Relaxed structures from a DFT study of these cases:
- Sn on In's site with added H near the interface of amorphous HfO2 on amorphous In2O3
- Sn on In's site near the interface of amorphous HfO2 on amorphous In2O3

They can include metastable forms and reference structures, such as a clean host or a free molecule. Learned potentials proposed many of the starting structures, and made any amorphous part.

A periodic cell (HHf40In51O158Sn), relaxed in r2SCAN:
251
Lattice="11 0 0 0 11 0 0 0 26.2338" pbc="T T T"
O 10.907 9.518 0.023
O 9.528 7.167 0.236
Hf 7.723 8.208 0.189
O 5.884 9.518 0.202
Hf 5.534 5.559 0.306
O 0.011 4.631 0.429
In 9.854 0.266 0.602
O 1.095 0.852 0.569
In 1.81 5.776 0.634
O 3.885 6.565 0.58
O 7.749 0.911 0.729
O 2.734 3.739 0.991
O 2.849 9.692 1.12
In 5.747 0.39 1.353
In 0.788 2.948 1.41
In 4.423 8.38 1.535
O 3.794 1.314 1.568
O 8.698 9.374 1.643
O 6.524 7.3 1.691
O 9.934 2.02 1.848
In 10.714 8.372 1.928
In 7.955 2.893 2.026
O 5.575 4.676 2.079
O 1.495 7.304 2.149
In 2.156 0.167 2.444
O 6.107 2.066 2.606
In 4.187 3.126 2.665
O 1.032 4.795 2.905
O 8.228 4.72 3.1
O 5.628 10.098 3.08
O 0.224 10.206 3.1
O 1.396 1.971 3.278
In 7.496 9.112 3.291
In 6.455 5.973 3.47
O 4.3 7.484 3.475
In 10.156 5.343 3.616
O 9.922 7.445 3.704
In 2.377 6.465 3.834
In 10.312 1.396 3.861
O 8.278 1.958 4.026
O 3.501 4.558 4.174
O 2.729 10.516 4.442
In 6.354 0.935 4.474
O 4.312 2.046 4.557
O 7.115 7.591 4.57
O 10.429 3.407 4.699
In 1.575 3.621 4.661
O 7.935 10.411 4.838
In 4.306 9.028 4.942
In 0.871 9.612 5.089
In 8.319 3.569 5.435
O 6.411 5.013 5.407
O 2.291 8.037 5.358
O 1.269 5.58 5.611
O 10.732 0.459 5.657
O 9.264 5.462 5.722
In 8.936 7.484 5.66
In 4.808 3.7 5.773
In 3.219 0.884 6.021
O 5.158 10.778 5.97
O 6.696 2.395 6.113
O 1.828 2.561 6.436
O 10.38 8.838 6.436
In 9.026 10.53 6.564
O 4.692 7.925 6.734
In 2.643 6.683 7.04
In 10.778 4.872 7.08
O 4.18 5.136 7.248
In 6.034 6.249 7.151
O 7.625 7.791 7.284
O 4.231 2.293 7.384
O 9.675 2.997 7.383
O 1.896 10.835 7.416
In 0.35 1.505 7.507
In 5.996 1.222 7.66
O 7.454 10.701 7.947
In 5.905 9.119 8.107
O 1.599 4.976 8.193
O 10.155 6.449 8.348
O 10.169 10.96 8.353
In 2.991 3.526 8.489
O 7.35 4.932 8.558
O 1.742 7.641 8.637
In 0.277 9.078 8.555
O 4.686 10.79 8.731
In 8.286 6.936 9.138
O 5.925 7.234 9.132
O 1.575 2.036 9.335
In 8.702 3.275 9.301
In 2.682 0.157 9.397
O 6.529 2.194 9.476
In 0.724 6.02 9.785
O 9.545 8.711 9.772
O 10.472 4.212 9.876
In 8.634 10.608 9.895
In 6.011 4.326 10.091
O 4.021 3.918 10.251
O 6.639 9.634 10.295
O 1.345 9.886 10.326
In 5.701 0.466 10.551
O 9.091 1.564 10.563
In 0.597 2.966 11.061
O 3.741 0.541 11.198
O 7.8 4.029 11.236
O 7.88 7.082 11.209
In 5.72 7.77 11.18
O 3.608 7.308 11.261
O 1.633 4.845 11.498
O 0.428 7.188 11.506
O 5.728 5.683 11.726
In 2.051 8.545 11.731
In 9.554 8.124 11.917
In 3.647 5.291 11.97
O 8.695 10.127 12.13
H 1.648 1.095 12.302
In 8.126 2.331 12.349
O 6.353 1.022 12.457
O 1.804 2.006 12.607
Sn 10.491 0.029 12.849
In 4.03 1.817 12.76
O 10.338 3.481 12.752
In 7.654 5.553 12.763
In 0.201 5.484 13.034
O 5.712 8.668 13.13
O 4.474 3.708 13.185
O 9.421 6.54 13.392
O 10.826 9.058 13.423
O 2.967 9.06 13.522
In 7.092 10.158 13.487
O 9.163 1.44 13.933
O 7.191 3.482 14.07
O 3.944 6.074 14.177
O 1.373 4.163 14.353
Hf 0.129 2.65 14.54
O 3.852 0.906 14.568
O 6.715 6 14.584
Hf 4.397 8.079 14.696
O 0.494 0.605 14.784
O 0.779 6.634 14.753
In 2.228 10.523 14.768
Hf 5.361 4.377 14.869
O 8.482 9.045 14.931
O 6.888 0.395 15.206
Hf 10.441 8.124 15.228
Hf 2.348 5.565 15.548
Hf 7.942 2.261 15.574
O 9.688 3.614 15.603
O 1.17 9.008 15.77
O 5.961 8.383 15.868
O 3.545 3.918 15.954
O 3.765 9.816 16.128
O 5.891 2.669 16.231
Hf 4.915 0.635 16.274
O 9.262 6.561 16.3
O 3.264 7.242 16.324
Hf 7.155 6.927 16.398
O 9.166 0.924 16.571
O 0.936 2.357 16.555
Hf 8.107 10.162 16.591
O 5.688 5.441 16.735
O 10.077 9.531 16.99
Hf 9.404 4.773 17.258
O 8.022 3.292 17.426
O 1.653 5.078 17.378
Hf 2.292 8.639 17.388
Hf 0.055 0.8 17.478
O 6.247 10.742 17.519
Hf 2.547 3.167 17.649
O 3.635 1.228 17.654
O 7.813 8.429 17.765
Hf 6.241 4.056 18.004
O 1.496 10.476 17.984
O 0.665 7.555 18.116
O 7.662 5.668 18.233
O 4.388 3.502 18.548
O 10.573 4.501 18.803
Hf 9.978 8.668 18.868
O 8.472 10.439 18.852
O 1.474 1.742 18.987
O 10.061 1.621 19.057
O 3.192 9.096 19.229
Hf 6.568 9.707 19.171
Hf 2.915 0.211 19.417
Hf 1.192 5.885 19.357
O 5.83 7.879 19.402
O 2.12 3.957 19.641
O 3.135 6.313 19.565
O 9.058 7.242 19.904
O 4.971 10.789 19.921
O 6.135 4.516 20.077
Hf 0.232 2.998 20.153
Hf 7.153 6.441 20.197
O 10.506 9.969 20.284
Hf 8.93 0.654 20.458
Hf 4.082 3.726 20.52
Hf 4.023 7.694 20.525
O 7.204 1.85 20.598
O 0.491 7.496 20.63
O 3.657 1.765 20.799
O 7.187 10.292 21.08
O 0.289 4.98 21.19
O 1.933 10.797 21.236
O 8.425 5.186 21.299
O 9.58 2.544 21.351
O 5.489 6.675 21.529
Hf 5.625 0.832 21.551
Hf 7.452 3.536 21.837
Hf 9.894 6.586 21.844
Hf 0.863 9.144 21.758
O 1.091 2.533 22.01
O 3.199 4.776 21.987
O 7.81 7.65 21.981
O 5.374 2.908 22.148
O 2.784 8.086 22.059
O 9.329 0.176 22.391
O 10.024 8.575 22.648
O 4.262 10.968 22.729
Hf 2.476 1.111 22.84
Hf 8.058 9.603 22.892
Hf 1.319 4.504 23.034
O 6.479 4.811 23.223
O 0.637 6.511 23.229
Hf 10.243 1.845 23.293
Hf 6.532 6.828 23.381
O 6.793 0.358 23.514
O 8.214 2.803 23.504
Hf 4.451 4.442 23.614
O 6.19 8.86 23.644
O 0.815 0.646 23.819
O 3.007 2.866 23.825
O 1.175 9.078 23.836
O 9.178 6.338 23.883
O 10.75 3.721 24.018
O 4.602 6.469 24.017
Hf 2.653 7.348 24.03
O 2.514 5.275 24.508
Hf 5.053 10.338 24.532
Hf 10.494 7.917 24.691
O 8.621 9.082 24.807
O 3.15 0.462 24.868
O 3.554 8.955 24.892
O 9.378 1.166 25.016
Hf 7.453 1.82 25.103
In 9.416 4.842 25.363
O 6.903 6.601 25.445
O 4.981 3.938 25.516
O 5.499 1.185 25.563
O 1.308 7.419 25.625
Hf 1.827 10.101 25.588
In 3.555 2.281 25.872
O 7.876 3.634 26.183

A periodic cell (HHf40In51O158Sn, charge +1, net moment 1 μB), relaxed in r2SCAN:
251
Lattice="11 0 0 0 11 0 0 0 26.2338" pbc="T T T"
O 10.914 9.525 0.014
Hf 5.443 5.582 0.243
Hf 7.725 8.222 0.198
O 5.877 9.54 0.203
O 9.527 7.201 0.26
O 10.97 4.635 0.444
In 9.843 0.265 0.605
O 1.096 0.874 0.551
O 3.819 6.605 0.599
O 7.741 0.923 0.729
In 1.751 5.799 0.744
O 2.72 3.759 0.978
O 2.84 9.724 1.11
In 5.739 0.42 1.349
In 0.782 2.941 1.376
In 4.405 8.412 1.541
O 3.793 1.348 1.561
O 8.692 9.424 1.637
O 6.509 7.401 1.736
O 9.93 2.027 1.84
In 10.686 8.415 1.931
In 7.952 2.903 2.008
O 5.549 4.732 2.032
O 1.468 7.38 2.207
In 2.159 0.2 2.434
O 6.103 2.107 2.603
In 4.186 3.167 2.652
O 1.037 4.857 2.885
O 8.195 4.719 3.134
O 5.613 10.161 3.105
O 0.216 10.254 3.101
O 1.396 2.011 3.271
In 7.459 9.128 3.268
In 6.416 6.01 3.449
O 4.277 7.537 3.497
In 10.141 5.375 3.579
O 9.817 7.459 3.653
In 10.318 1.433 3.856
In 2.376 6.525 3.873
O 8.28 1.968 4.027
O 3.5 4.597 4.167
O 2.744 10.566 4.439
In 6.355 0.969 4.481
O 4.326 2.094 4.562
O 7.024 7.637 4.586
O 10.425 3.461 4.674
In 1.572 3.67 4.65
O 7.916 10.412 4.84
In 4.328 9.083 4.965
In 0.886 9.671 5.071
In 8.294 3.629 5.379
O 6.403 5.063 5.402
O 2.292 8.104 5.404
O 1.272 5.636 5.609
In 8.862 7.518 5.61
O 10.736 0.497 5.664
O 9.252 5.507 5.734
In 4.808 3.75 5.778
In 3.235 0.946 6.013
O 5.166 10.834 6.017
O 6.708 2.439 6.129
O 10.339 8.86 6.347
O 1.83 2.624 6.444
In 9.011 10.583 6.551
O 4.694 8.006 6.788
In 10.777 4.939 7.065
In 6.026 6.32 7.143
In 2.666 6.763 7.072
O 4.181 5.205 7.235
O 7.629 7.835 7.302
O 4.244 2.342 7.412
O 9.711 3.039 7.391
O 1.951 10.917 7.424
In 0.354 1.519 7.508
In 6.013 1.281 7.699
O 7.479 10.761 7.982
O 1.605 5.046 8.172
In 5.924 9.194 8.169
O 10.219 6.601 8.339
In 0.084 8.855 8.405
O 10.208 10.903 8.354
In 2.958 3.561 8.475
O 7.352 5.005 8.559
O 1.77 7.742 8.695
O 4.722 10.866 8.834
In 8.282 6.956 9.151
O 5.939 7.311 9.175
O 1.521 2.073 9.347
In 8.689 3.333 9.266
In 2.713 0.249 9.366
O 6.625 2.243 9.506
In 0.782 6.001 9.806
O 9.506 8.75 9.797
O 10.428 4.32 9.871
In 8.649 10.699 9.924
In 6.023 4.373 10.109
O 4.025 4.04 10.182
O 6.655 9.752 10.397
O 1.392 9.922 10.471
O 9.345 1.667 10.586
In 5.648 0.601 10.688
H 0.821 10.57 10.926
In 0.367 2.9 11.05
O 3.657 0.826 11.194
O 7.818 4.097 11.228
O 7.903 7.103 11.234
In 5.709 7.797 11.21
O 3.562 7.314 11.3
O 1.623 4.737 11.515
O 0.423 7.135 11.501
O 5.729 5.702 11.772
In 9.591 8.151 11.899
In 3.647 5.281 11.962
In 1.999 8.45 11.971
O 8.899 10.172 12.119
O 6.69 0.975 12.4
In 8.223 2.425 12.355
O 1.107 1.691 12.697
O 10.191 3.616 12.815
In 7.699 5.606 12.777
In 3.234 1.968 12.852
In 0.196 5.463 13.024
O 4.378 3.609 13.148
O 5.787 8.657 13.146
Sn 10.518 0 13.152
O 0.116 9.04 13.332
In 7.168 10.173 13.404
O 9.466 6.682 13.46
O 3.086 9.062 13.594
O 9.273 1.46 13.936
O 7.191 3.441 14.068
O 3.995 6.045 14.185
O 1.438 4.085 14.307
O 3.705 0.949 14.58
Hf 0.134 2.646 14.571
O 6.75 5.956 14.596
O 0.829 6.569 14.713
Hf 4.493 8.064 14.743
Hf 5.354 4.311 14.809
O 8.704 9.224 14.776
In 2.245 10.441 14.886
O 0.45 0.496 14.969
O 6.904 0.374 15.17
Hf 10.455 8.045 15.206
Hf 2.401 5.527 15.543
Hf 7.933 2.237 15.59
O 9.669 3.614 15.613
O 6.141 8.4 15.82
O 1.199 8.871 15.782
O 3.561 3.865 15.925
O 3.865 9.755 16.119
Hf 4.925 0.622 16.223
O 5.898 2.633 16.217
O 9.275 6.543 16.297
O 3.331 7.202 16.341
Hf 7.167 6.842 16.43
O 0.922 2.347 16.542
Hf 8.105 10.115 16.548
O 9.147 0.883 16.567
O 5.683 5.382 16.706
O 10.089 9.483 16.969
Hf 9.402 4.735 17.279
Hf 0.066 0.736 17.438
O 8.02 3.248 17.44
O 1.686 5.048 17.364
Hf 2.295 8.536 17.438
O 6.253 10.72 17.484
O 3.662 1.193 17.626
Hf 2.554 3.122 17.642
O 7.845 8.383 17.747
O 1.562 10.436 17.886
Hf 6.233 4.018 17.999
O 0.659 7.504 18.137
O 7.66 5.627 18.231
O 4.388 3.463 18.536
O 10.592 4.448 18.791
Hf 9.941 8.627 18.847
O 8.47 10.399 18.823
O 10.081 1.561 19.034
O 1.489 1.686 18.951
Hf 6.563 9.678 19.142
O 3.183 9.055 19.253
Hf 2.931 0.167 19.398
Hf 1.196 5.835 19.38
O 5.833 7.842 19.4
O 3.133 6.301 19.549
O 2.127 3.907 19.628
O 9.061 7.19 19.9
O 4.978 10.758 19.896
Hf 0.243 2.937 20.139
O 6.127 4.49 20.069
Hf 7.147 6.41 20.223
O 10.513 9.913 20.254
Hf 8.934 0.614 20.433
Hf 4.091 3.673 20.514
O 7.21 1.811 20.579
Hf 4.029 7.65 20.554
O 0.509 7.435 20.659
O 3.658 1.716 20.788
O 7.191 10.248 21.055
O 0.295 4.928 21.18
O 1.935 10.752 21.217
O 9.588 2.497 21.33
O 8.431 5.143 21.295
Hf 5.635 0.787 21.542
O 5.495 6.651 21.564
Hf 7.459 3.492 21.828
Hf 0.866 9.1 21.757
Hf 9.895 6.547 21.851
O 1.095 2.481 21.994
O 3.213 4.747 21.956
O 7.817 7.61 21.977
O 5.382 2.865 22.133
O 2.786 8.026 22.086
O 9.336 0.134 22.365
O 10.026 8.539 22.645
O 4.264 10.919 22.709
Hf 2.489 1.073 22.821
Hf 8.058 9.571 22.88
Hf 1.325 4.464 23.025
O 6.489 4.774 23.217
Hf 10.25 1.793 23.278
O 0.59 6.448 23.256
Hf 6.585 6.784 23.421
O 6.792 0.326 23.484
O 8.234 2.772 23.49
Hf 4.453 4.42 23.593
O 6.199 8.82 23.651
O 0.829 0.592 23.808
O 3.003 2.842 23.798
O 1.175 9.024 23.845
O 9.115 6.314 23.89
O 10.767 3.665 24.017
O 4.651 6.424 24.108
Hf 2.657 7.315 24.072
O 2.54 5.248 24.458
Hf 5.059 10.314 24.528
Hf 10.487 7.892 24.704
O 3.162 0.454 24.849
O 8.618 9.065 24.797
O 3.551 8.941 24.903
O 9.374 1.117 24.996
Hf 7.454 1.797 25.091
In 9.416 4.785 25.322
O 5.501 1.174 25.539
O 4.966 3.915 25.502
O 6.907 6.589 25.497
O 1.288 7.363 25.64
Hf 1.821 10.112 25.565
In 3.542 2.279 25.857
O 7.891 3.594 26.159

A periodic cell (HHf40In51O158Sn, charge +1, net moment 1 μB), relaxed in r2SCAN:
251
Lattice="11 0 0 0 11 0 0 0 26.2338" pbc="T T T"
Hf 7.708 8.142 0.188
O 5.831 9.495 0.232
Hf 5.529 5.516 0.267
O 9.518 7.17 0.263
O 10.943 4.588 0.386
O 3.842 6.48 0.498
O 1.036 0.86 0.551
In 1.774 5.693 0.564
In 9.822 0.238 0.661
O 7.708 0.888 0.753
O 2.678 3.694 0.975
O 2.763 9.701 1.096
In 5.693 0.376 1.371
In 0.716 2.922 1.384
In 4.29 8.321 1.371
O 3.751 1.304 1.574
O 6.434 7.219 1.578
O 8.651 9.368 1.621
In 10.717 8.34 1.845
O 9.863 2.021 1.906
In 7.883 2.9 2.016
O 5.552 4.639 2.048
O 1.498 7.257 2.051
In 2.089 0.184 2.425
O 6.066 2.048 2.634
In 4.17 3.108 2.661
O 0.94 4.764 2.874
O 0.163 10.205 2.997
O 8.152 4.736 3.136
O 5.56 10.201 3.197
O 1.309 1.978 3.282
In 7.452 9.282 3.272
In 6.276 6.065 3.422
O 4.273 7.482 3.372
In 10.096 5.399 3.566
O 10.024 7.511 3.71
In 2.344 6.463 3.751
In 10.241 1.521 3.951
O 8.203 2.045 4.089
O 3.475 4.552 4.125
O 7.091 7.669 4.421
O 2.632 10.593 4.478
In 6.29 0.998 4.578
O 4.303 2.046 4.636
In 1.564 3.628 4.612
In 4.211 9.079 4.808
O 10.389 3.51 4.862
In 0.732 9.594 4.945
O 7.855 10.483 4.914
O 2.213 8.085 5.224
In 8.104 3.779 5.295
O 6.293 5.121 5.381
O 1.291 5.629 5.525
In 8.86 7.615 5.552
O 10.7 0.507 5.696
O 9.165 5.594 5.657
In 4.73 3.749 5.816
In 3.171 0.902 6.101
O 5.054 10.711 6.121
O 6.637 2.498 6.216
O 1.823 2.598 6.41
O 10.317 8.927 6.44
O 4.567 7.944 6.631
In 8.953 10.633 6.635
In 10.755 4.915 6.836
In 2.602 6.789 6.937
O 7.544 7.966 7.143
O 4.109 5.226 7.223
In 5.96 6.377 7.181
In 0.306 1.679 7.544
O 4.16 2.334 7.512
O 9.803 3.21 7.662
O 1.866 10.934 7.657
In 5.706 9.416 7.808
In 6.033 1.504 7.945
O 1.494 5.094 8.117
O 7.4 10.855 8.075
O 10.109 0.165 8.401
In 0.354 9.419 8.4
In 2.946 3.713 8.535
O 9.836 6.089 8.462
O 1.599 7.806 8.493
O 7.213 5.224 8.619
O 4.75 10.972 9.044
In 8.191 7.306 9.056
O 5.944 7.763 9.094
O 1.494 2.218 9.373
In 9.013 4.047 9.43
In 2.78 0.502 9.518
In 0.62 6.251 9.579
O 9.666 8.858 9.648
O 6.492 2.359 9.766
In 8.626 10.945 9.985
O 4.051 4.33 10.129
In 6.073 4.421 10.2
O 9.376 1.97 10.598
O 10.685 4.633 10.577
O 1.448 10.084 10.572
O 6.728 10.07 10.909
In 5.538 0.858 10.966
In 5.683 8.027 11.144
In 0.383 2.732 11.168
O 3.59 7.389 11.199
O 7.952 7.395 11.17
H 1.021 10.729 11.167
O 7.923 4.354 11.321
O 3.535 1.173 11.39
O 0.61 7.108 11.466
O 5.785 5.922 11.701
In 9.776 8.267 11.742
O 1.947 4.191 11.948
In 3.738 5.381 11.981
In 2.095 8.519 11.972
O 9.178 10.34 12.009
In 8.324 2.627 12.428
O 6.788 1.226 12.545
In 7.665 5.969 12.739
O 0.784 1.271 12.778
In 0.227 5.377 12.78
O 10.272 3.558 13.015
In 2.984 2.407 13.065
O 4.626 3.662 13.122
O 5.895 8.622 13.178
O 0.295 9.089 13.245
In 7.195 10.264 13.155
O 9.557 6.822 13.357
O 3.231 9.043 13.588
Sn 10.326 10.834 13.587
O 9.236 1.458 14.036
O 3.991 6.067 14.139
O 7.302 3.471 14.235
O 1.661 3.722 14.428
O 8.942 9.465 14.548
O 3.614 1.036 14.6
O 6.706 6.028 14.582
O 0.826 6.322 14.617
Hf 0.13 2.549 14.672
Hf 4.62 8.05 14.744
Hf 5.473 4.275 14.819
In 2.29 10.409 14.825
O 6.896 0.277 15.141
Hf 10.512 7.881 15.115
O 0.459 0.407 15.2
Hf 2.474 5.45 15.509
Hf 7.937 2.131 15.652
O 9.708 3.508 15.723
O 1.25 8.737 15.672
O 6.36 8.44 15.783
O 3.678 3.853 15.963
O 3.931 9.706 16.064
Hf 4.933 0.596 16.176
O 9.248 6.443 16.223
O 5.923 2.549 16.261
O 3.411 7.136 16.338
Hf 7.2 6.778 16.482
Hf 8.072 9.989 16.482
O 9.152 0.733 16.6
O 0.92 2.33 16.659
O 5.756 5.327 16.735
O 10.007 9.166 16.837
Hf 9.406 4.657 17.315
O 1.748 5.005 17.343
Hf 2.304 8.461 17.38
Hf 0.094 0.71 17.475
O 8.045 3.155 17.517
O 6.272 10.69 17.479
O 3.662 1.115 17.616
Hf 2.601 3.077 17.641
O 7.826 8.299 17.799
O 1.53 10.346 17.85
Hf 6.262 3.939 18.03
O 0.694 7.424 18.098
O 7.699 5.559 18.265
O 4.428 3.365 18.564
O 10.633 4.406 18.793
Hf 9.946 8.555 18.81
O 8.521 10.318 18.791
O 10.07 1.549 19.047
O 1.504 1.599 18.997
Hf 6.587 9.636 19.124
O 3.183 8.992 19.194
Hf 2.943 0.101 19.378
Hf 1.233 5.779 19.357
O 5.839 7.803 19.381
O 2.151 3.843 19.615
O 3.171 6.222 19.551
O 9.086 7.141 19.9
O 4.978 10.677 19.908
Hf 0.258 2.884 20.148
O 6.143 4.438 20.086
Hf 7.159 6.369 20.219
O 10.541 9.868 20.212
Hf 8.946 0.56 20.423
Hf 4.106 3.623 20.527
Hf 4.038 7.617 20.515
O 7.218 1.764 20.581
O 0.528 7.379 20.616
O 3.682 1.657 20.785
O 7.213 10.211 21.036
O 0.313 4.869 21.175
O 1.954 10.7 21.213
O 8.445 5.094 21.29
O 9.594 2.444 21.35
Hf 5.636 0.74 21.532
O 5.49 6.603 21.518
Hf 0.869 9.05 21.713
Hf 7.469 3.447 21.831
Hf 9.925 6.486 21.827
O 1.105 2.423 21.993
O 3.211 4.693 21.967
O 7.806 7.565 21.966
O 2.8 8.008 22.049
O 5.388 2.814 22.143
O 9.348 0.077 22.36
O 10.026 8.485 22.61
O 4.268 10.887 22.717
Hf 2.49 1.026 22.813
Hf 8.056 9.522 22.867
Hf 1.338 4.409 23.018
O 6.481 4.743 23.197
O 0.651 6.421 23.199
Hf 10.243 1.737 23.294
Hf 6.524 6.766 23.375
O 6.796 0.29 23.493
O 8.233 2.75 23.518
Hf 4.458 4.371 23.602
O 6.17 8.797 23.628
O 0.832 0.555 23.83
O 2.996 2.801 23.795
O 1.168 9.002 23.801
O 9.2 6.257 23.872
O 10.771 3.611 23.996
O 4.602 6.398 24.011
Hf 2.641 7.283 24.02
O 2.512 5.205 24.493
Hf 5.041 10.281 24.529
Hf 10.475 7.85 24.666
O 8.588 8.986 24.77
O 3.153 0.418 24.851
O 3.527 8.898 24.915
O 9.361 1.074 25.023
Hf 7.438 1.74 25.099
In 9.382 4.703 25.272
O 6.93 6.525 25.406
O 4.965 3.868 25.502
Hf 1.77 10.094 25.522
O 5.484 1.125 25.554
O 1.267 7.348 25.591
In 3.52 2.245 25.858
O 7.835 3.574 26.166
O 10.873 9.503 26.206

A periodic cell (HHf40In51O158Sn, charge +2), relaxed in r2SCAN:
251
Lattice="11 0 0 0 11 0 0 0 26.2338" pbc="T T T"
O 10.892 9.512 0.013
Hf 7.713 8.169 0.207
O 5.838 9.504 0.245
Hf 5.508 5.536 0.292
O 9.515 7.18 0.274
O 10.949 4.611 0.47
O 3.834 6.514 0.543
In 9.826 0.247 0.619
O 1.075 0.862 0.555
O 7.728 0.897 0.74
In 1.763 5.745 0.681
O 2.71 3.721 0.987
O 2.799 9.717 1.105
In 5.725 0.386 1.372
In 0.771 2.915 1.38
In 4.321 8.342 1.434
O 3.786 1.321 1.58
O 8.669 9.386 1.649
O 6.478 7.268 1.661
O 9.916 2.007 1.858
In 10.704 8.379 1.9
In 7.939 2.879 2.023
O 5.55 4.666 2.072
O 1.496 7.343 2.142
In 2.138 0.191 2.433
O 6.099 2.069 2.624
In 4.179 3.118 2.685
O 1.05 4.845 2.908
O 8.204 4.701 3.143
O 0.199 10.243 3.085
O 5.617 10.192 3.197
O 1.394 2.004 3.281
In 7.464 9.177 3.29
In 6.42 5.986 3.442
O 4.253 7.516 3.415
In 10.146 5.363 3.566
O 9.91 7.458 3.672
In 2.358 6.495 3.836
In 10.317 1.436 3.874
O 8.277 1.958 4.054
O 3.506 4.548 4.191
In 6.362 0.966 4.52
O 7.06 7.624 4.52
O 2.725 10.585 4.463
O 4.369 2.035 4.628
O 10.421 3.458 4.688
In 1.563 3.659 4.671
In 4.275 9.072 4.853
O 7.895 10.405 4.917
In 0.849 9.656 5.037
O 2.258 8.098 5.344
In 8.304 3.644 5.381
O 6.407 5.054 5.408
O 1.293 5.634 5.621
In 8.89 7.542 5.577
O 10.75 0.511 5.685
O 9.257 5.529 5.729
In 4.806 3.745 5.803
In 3.236 0.921 6.072
O 5.16 10.718 6.131
O 6.728 2.437 6.159
O 10.336 8.896 6.371
O 1.858 2.622 6.459
In 9.016 10.62 6.601
O 4.647 7.926 6.654
In 2.665 6.784 7.047
In 10.777 5.017 7.078
In 6.046 6.338 7.132
O 7.614 7.891 7.21
O 4.204 5.208 7.272
O 9.725 3.122 7.432
In 0.365 1.575 7.53
O 4.248 2.338 7.458
O 1.963 10.928 7.512
In 6.054 1.362 7.775
In 5.819 9.318 7.828
O 7.473 10.789 8.064
O 1.615 5.099 8.182
O 10.204 6.667 8.37
In 0.117 8.954 8.408
O 10.208 10.991 8.374
In 2.981 3.617 8.503
O 7.331 5.165 8.599
O 1.776 7.807 8.682
O 4.794 10.913 8.934
In 8.258 7.145 9.127
O 5.983 7.651 9.127
In 8.725 3.478 9.303
In 2.754 0.32 9.42
O 1.539 2.134 9.361
O 6.673 2.386 9.521
In 0.798 6.064 9.811
O 9.519 8.873 9.795
O 10.47 4.39 9.948
In 8.676 10.829 9.982
In 6.041 4.46 10.144
O 4.051 4.094 10.207
O 9.357 1.796 10.599
O 1.416 10.076 10.611
In 5.646 0.83 10.732
O 6.737 10.017 10.865
In 0.392 2.906 11.076
O 3.658 0.966 11.231
O 7.917 7.271 11.232
O 3.559 7.368 11.224
In 5.673 7.954 11.162
H 1.02 10.761 11.176
O 7.843 4.252 11.275
O 1.656 4.79 11.533
O 0.443 7.194 11.51
O 5.733 5.851 11.726
In 9.649 8.261 11.88
In 3.674 5.354 11.982
In 2.033 8.504 11.954
O 9.04 10.33 12.16
In 8.297 2.58 12.396
O 6.663 1.274 12.455
O 1.092 1.674 12.714
In 7.662 5.814 12.765
In 3.173 2.076 12.911
O 10.222 3.66 12.854
In 0.22 5.498 13.004
O 4.435 3.648 13.136
In 7.016 10.32 13.125
O 5.823 8.636 13.167
O 0.224 9.124 13.327
O 9.503 6.79 13.47
O 3.155 9 13.593
Sn 10.122 10.73 13.801
O 9.29 1.53 13.978
O 7.241 3.465 14.171
O 4.012 6.057 14.178
O 1.516 4.065 14.274
Hf 0.192 2.643 14.54
O 3.678 0.942 14.571
O 6.71 5.996 14.601
O 8.869 9.371 14.671
Hf 5.402 4.283 14.819
O 0.841 6.499 14.755
Hf 4.575 8.058 14.764
In 2.266 10.391 14.819
O 6.911 0.304 15.11
O 0.483 0.492 15.071
Hf 10.484 7.92 15.26
Hf 2.463 5.498 15.549
Hf 7.941 2.184 15.622
O 9.711 3.555 15.651
O 6.3 8.438 15.793
O 1.21 8.854 15.763
O 3.601 3.834 15.925
O 3.9 9.723 16.09
Hf 4.925 0.604 16.21
O 5.91 2.572 16.239
O 9.234 6.478 16.282
O 3.383 7.185 16.357
O 9.169 0.758 16.531
O 0.966 2.367 16.537
Hf 7.163 6.79 16.49
Hf 8.041 10.019 16.543
O 5.708 5.321 16.727
O 10.005 9.255 16.921
Hf 9.404 4.67 17.292
Hf 0.104 0.779 17.445
O 1.742 5.032 17.371
Hf 2.303 8.517 17.423
O 8.041 3.172 17.476
O 6.259 10.716 17.486
O 3.651 1.143 17.617
Hf 2.581 3.11 17.655
O 7.793 8.322 17.798
O 1.5 10.401 17.906
Hf 6.254 3.954 18.032
O 0.675 7.46 18.096
O 7.673 5.566 18.258
O 4.411 3.404 18.556
O 10.622 4.425 18.778
O 8.485 10.359 18.797
O 1.493 1.679 18.947
Hf 9.961 8.592 18.871
O 10.074 1.566 19.024
O 3.181 9.047 19.228
Hf 6.563 9.661 19.157
Hf 2.929 0.148 19.405
Hf 1.213 5.817 19.37
O 5.82 7.832 19.404
O 3.14 6.289 19.549
O 2.143 3.89 19.638
O 9.054 7.173 19.91
O 4.972 10.732 19.91
O 6.126 4.463 20.086
Hf 0.246 2.926 20.152
Hf 7.14 6.391 20.232
O 10.503 9.916 20.265
Hf 8.943 0.587 20.427
Hf 4.096 3.651 20.533
Hf 4.022 7.65 20.547
O 7.21 1.791 20.583
O 0.488 7.443 20.61
O 3.655 1.692 20.798
O 7.203 10.23 21.052
O 0.294 4.913 21.172
O 1.927 10.74 21.218
O 9.591 2.471 21.336
O 8.432 5.122 21.296
O 5.48 6.634 21.539
Hf 5.638 0.77 21.555
Hf 7.456 3.475 21.837
Hf 9.899 6.524 21.848
Hf 0.858 9.088 21.755
O 1.096 2.465 21.999
O 3.21 4.727 21.968
O 7.803 7.585 21.989
O 5.38 2.839 22.147
O 2.773 8.035 22.071
O 9.328 0.119 22.373
O 10.016 8.518 22.64
O 4.257 10.903 22.719
Hf 2.488 1.062 22.825
Hf 8.055 9.553 22.888
Hf 1.329 4.447 23.026
O 6.473 4.769 23.206
O 0.636 6.451 23.207
Hf 10.243 1.775 23.288
Hf 6.525 6.786 23.402
O 6.783 0.319 23.49
O 8.232 2.77 23.508
Hf 4.446 4.405 23.612
O 6.178 8.821 23.648
O 0.827 0.579 23.823
O 3.002 2.827 23.806
O 1.158 9.018 23.842
O 9.185 6.283 23.898
O 10.773 3.647 24.023
O 4.601 6.427 24.038
Hf 2.632 7.299 24.053
O 2.518 5.226 24.485
Hf 5.04 10.301 24.536
Hf 10.473 7.871 24.698
O 8.597 9.029 24.801
O 3.157 0.446 24.857
O 3.527 8.923 24.921
O 9.362 1.103 25.008
Hf 7.443 1.779 25.099
In 9.411 4.747 25.324
O 6.905 6.56 25.448
O 4.979 3.897 25.512
Hf 1.791 10.118 25.548
O 5.495 1.145 25.56
O 1.261 7.335 25.624
In 3.548 2.266 25.867
O 7.865 3.588 26.178
